Relaxed surfaces of PtAsSb (P213)

Miller indices refer to the conventional cell with roughly a = 6.3 Å. A slab's termination, or an adsorbate's site, needn't be the most stable one. Unless it was free, the lattice is the bulk crystal's, which may come from another functional.

A (100) slab with H added as an adsorbate (8 As, 1 H, 8 Pt and 8 Sb atoms), relaxed in r2SCAN with the first 12 atoms held:
25
Lattice="6.2605 0 0 0 6.2605 0 0 0 25.1858" pbc="T T F"
Sb 0.537 2.441 5.909
As 3.654 3.853 6.118
Pt 1.489 4.741 6.787
Pt 4.507 1.698 6.989
As 2.18 0.835 7.287
Sb 5.329 5.489 7.336
Sb 2.522 3.918 9.033
As 5.664 2.358 9.052
Pt 1.66 1.501 9.709
Pt 4.925 4.668 9.854
Sb 4.111 0.833 10.507
As 0.983 5.452 10.504
Sb 1.003 2.314 12.184
As 4.127 3.941 12.188
Pt 1.827 4.751 12.832
Pt 4.804 1.634 12.955
Sb 5.675 5.487 13.609
As 2.502 0.805 13.663
As 5.479 2.33 15.331
Sb 2.395 3.995 15.385
Pt 1.595 1.527 15.925
Pt 4.867 4.722 15.914
As 0.772 5.57 16.724
Sb 3.991 0.799 16.891
H 1.147 2.072 17.347

A (100) slab with H added as an adsorbate (8 As, 1 H, 8 Pt and 8 Sb atoms), relaxed in r2SCAN with the first 12 atoms held:
25
Lattice="6.2605 0 0 0 6.2605 0 0 0 25.1858" pbc="T T F"
Sb 0.537 2.441 5.909
As 3.654 3.853 6.118
Pt 1.489 4.741 6.787
Pt 4.507 1.698 6.989
As 2.18 0.835 7.287
Sb 5.329 5.489 7.336
Sb 2.522 3.918 9.033
As 5.664 2.358 9.052
Pt 1.66 1.501 9.709
Pt 4.925 4.668 9.854
Sb 4.111 0.833 10.507
As 0.983 5.452 10.504
Sb 0.979 2.301 12.174
As 4.099 3.928 12.151
Pt 1.794 4.739 12.857
Pt 4.805 1.625 12.963
As 2.535 0.791 13.637
Sb 5.611 5.452 13.598
Sb 2.414 3.883 15.339
As 5.511 2.263 15.398
Pt 1.587 1.443 15.835
Pt 4.815 4.645 15.962
As 0.772 5.485 16.609
Sb 3.909 0.724 16.871
H 1.073 5.258 18.078

A (100) slab with H added as an adsorbate (8 As, 1 H, 8 Pt and 8 Sb atoms), relaxed in r2SCAN with the first 12 atoms held:
25
Lattice="6.2605 0 0 0 6.2605 0 0 0 25.1858" pbc="T T F"
Sb 0.537 2.441 5.909
As 3.654 3.853 6.118
Pt 1.489 4.741 6.787
Pt 4.507 1.698 6.989
As 2.18 0.835 7.287
Sb 5.329 5.489 7.336
Sb 2.522 3.918 9.033
As 5.664 2.358 9.052
Pt 1.66 1.501 9.709
Pt 4.925 4.668 9.854
Sb 4.111 0.833 10.507
As 0.983 5.452 10.504
Sb 0.978 2.314 12.159
As 4.112 3.941 12.173
Pt 1.812 4.732 12.833
Pt 4.799 1.628 12.983
As 2.511 0.791 13.605
Sb 5.663 5.459 13.616
As 5.5 2.343 15.356
Sb 2.335 3.95 15.394
Pt 1.498 1.484 15.833
Pt 4.803 4.668 15.949
Sb 3.861 0.751 16.666
As 0.702 5.558 16.702
H 4.134 1.099 18.32

A (100) slab with H added as an adsorbate (8 As, 1 H, 8 Pt and 8 Sb atoms), relaxed in r2SCAN with the first 12 atoms held:
25
Lattice="6.2605 0 0 0 6.2605 0 0 0 25.1858" pbc="T T F"
Sb 0.537 2.441 5.909
As 3.654 3.853 6.118
Pt 1.489 4.741 6.787
Pt 4.507 1.698 6.989
As 2.18 0.835 7.287
Sb 5.329 5.489 7.336
Sb 2.522 3.918 9.033
As 5.664 2.358 9.052
Pt 1.66 1.501 9.709
Pt 4.925 4.668 9.854
Sb 4.111 0.833 10.507
As 0.983 5.452 10.504
Sb 0.999 2.346 12.197
As 4.124 3.979 12.204
Pt 4.789 1.644 12.886
Pt 1.826 4.784 12.869
As 2.548 0.847 13.682
Sb 5.664 5.519 13.674
H 5.137 2.16 14.482
Sb 2.453 4.059 15.422
Pt 1.643 1.593 15.882
As 5.641 2.518 16.074
Pt 4.868 4.861 16.07
As 0.81 5.688 16.678
Sb 3.873 0.815 17.044

A (100) slab with H added as an adsorbate (8 As, 1 H, 8 Pt and 8 Sb atoms), relaxed in r2SCAN with the first 12 atoms held:
25
Lattice="6.2605 0 0 0 6.2605 0 0 0 25.1858" pbc="T T F"
Sb 0.537 2.441 5.909
As 3.654 3.853 6.118
Pt 1.489 4.741 6.787
Pt 4.507 1.698 6.989
As 2.18 0.835 7.287
Sb 5.329 5.489 7.336
Sb 2.522 3.918 9.033
As 5.664 2.358 9.052
Pt 1.66 1.501 9.709
Pt 4.925 4.668 9.854
Sb 4.111 0.833 10.507
As 0.983 5.452 10.504
Sb 0.963 2.305 12.168
As 4.094 3.935 12.17
Pt 1.798 4.731 12.829
Pt 4.775 1.632 12.981
As 2.494 0.796 13.644
Sb 5.656 5.466 13.588
As 5.38 2.292 15.417
Sb 2.236 3.904 15.373
H 3.868 6.001 15.552
Pt 1.437 1.46 15.835
Pt 4.71 4.644 15.906
As 0.626 5.543 16.68
Sb 3.748 0.938 17.036

A (100) slab with CO added as an adsorbate (8 As, 1 C, 1 O, 8 Pt and 8 Sb atoms), relaxed in r2SCAN with the first 12 atoms held:
26
Lattice="6.2605 0 0 0 6.2605 0 0 0 25.1858" pbc="T T F"
Sb 0.537 2.441 5.909
As 3.654 3.853 6.118
Pt 1.489 4.741 6.787
Pt 4.507 1.698 6.989
As 2.18 0.835 7.287
Sb 5.329 5.489 7.336
Sb 2.522 3.918 9.033
As 5.664 2.358 9.052
Pt 1.66 1.501 9.709
Pt 4.925 4.668 9.854
Sb 4.111 0.833 10.507
As 0.983 5.452 10.504
Sb 0.993 2.322 12.165
As 4.11 3.956 12.184
Pt 1.783 4.756 12.842
Pt 4.814 1.637 12.963
As 2.544 0.815 13.62
Sb 5.604 5.457 13.696
As 5.514 2.284 15.342
Sb 2.332 3.979 15.336
Pt 1.586 1.458 15.761
Pt 4.842 4.663 16.111
Sb 3.902 0.842 16.85
As 0.883 5.591 16.817
C 4.562 4.134 17.938
O 4.453 3.915 19.051

A (100) slab with CO added as an adsorbate (8 As, 1 C, 1 O, 8 Pt and 8 Sb atoms), relaxed in r2SCAN with the first 12 atoms held:
26
Lattice="6.2605 0 0 0 6.2605 0 0 0 25.1858" pbc="T T F"
Sb 0.537 2.441 5.909
As 3.654 3.853 6.118
Pt 1.489 4.741 6.787
Pt 4.507 1.698 6.989
As 2.18 0.835 7.287
Sb 5.329 5.489 7.336
Sb 2.522 3.918 9.033
As 5.664 2.358 9.052
Pt 1.66 1.501 9.709
Pt 4.925 4.668 9.854
Sb 4.111 0.833 10.507
As 0.983 5.452 10.504
Sb 0.984 2.302 12.178
As 4.116 3.94 12.185
Pt 1.794 4.728 12.834
Pt 4.794 1.632 12.975
As 2.532 0.787 13.638
Sb 5.651 5.47 13.649
As 5.34 2.293 15.393
Sb 2.221 3.926 15.355
Pt 1.41 1.443 15.719
Pt 4.655 4.656 15.904
As 0.557 5.548 16.607
Sb 3.707 0.704 16.793
C 2.433 4.193 19.207
O 2.173 4.413 20.282

A (100) slab (8 As, 8 Pt and 8 Sb atoms), relaxed in r2SCAN with the first 12 atoms held:
24
Lattice="6.2605 0 0 0 6.2605 0 0 0 25.1858" pbc="T T F"
Sb 0.537 2.441 5.909
As 3.654 3.853 6.118
Pt 1.489 4.741 6.787
Pt 4.507 1.698 6.989
As 2.18 0.835 7.287
Sb 5.329 5.489 7.336
Sb 2.522 3.918 9.033
As 5.664 2.358 9.052
Pt 1.66 1.501 9.709
Pt 4.925 4.668 9.854
Sb 4.111 0.833 10.507
As 0.983 5.452 10.504
Sb 0.981 2.302 12.178
As 4.114 3.939 12.183
Pt 1.793 4.728 12.833
Pt 4.791 1.632 12.974
As 2.529 0.788 13.638
Sb 5.648 5.47 13.649
As 5.335 2.29 15.392
Sb 2.217 3.924 15.357
Pt 1.407 1.44 15.72
Pt 4.652 4.655 15.909
As 0.556 5.545 16.614
Sb 3.704 0.703 16.799
